Relaxed crystal structures

Hf3Pd3Al2 (P63/mcm), relaxed in r2SCAN:
{"group": "P6_3/mcm", "cell": {"a": 7.836, "c": 5.218}, "sites": [["Hf", "6g", 0.2486, 0, 0.25], ["Pd", "6g", 0.5967, 0, 0.25], ["Al", "4d", "1/3", "2/3", 0]]}

Zr3Pd3Al2 (P63/mcm), relaxed in r2SCAN:
{"group": "P6_3/mcm", "cell": {"a": 7.895, "c": 5.291}, "sites": [["Zr", "6g", 0.2523, 0, 0.25], ["Pd", "6g", 0.5964, 0, 0.25], ["Al", "4d", "1/3", "2/3", 0]]}

Tm3Mg2Pd3 (P63/mcm), relaxed in r2SCAN:
{"group": "P6_3/mcm", "cell": {"a": 8.191, "c": 5.698}, "sites": [["Tm", "6g", 0.2592, 0, 0.25], ["Mg", "4d", "1/3", "2/3", 0], ["Pd", "6g", 0.6029, 0, 0.25]]}

Li2Pd3Pb3 (P63/mcm), relaxed in r2SCAN:
{"group": "P6_3/mcm", "cell": {"a": 8.132, "c": 5.539}, "sites": [["Li", "4d", "1/3", "2/3", 0], ["Pd", "6g", 0.3855, 0, 0.25], ["Pb", "6g", 0.7191, 0, 0.25]]}

Mg2Zr3Pd3 (P63/mcm), relaxed in r2SCAN:
{"group": "P6_3/mcm", "cell": {"a": 7.961, "c": 5.483}, "sites": [["Zr", "6g", 0.2482, 0, 0.25], ["Pd", "6g", 0.6027, 0, 0.25], ["Mg", "4d", "1/3", "2/3", 0]]}
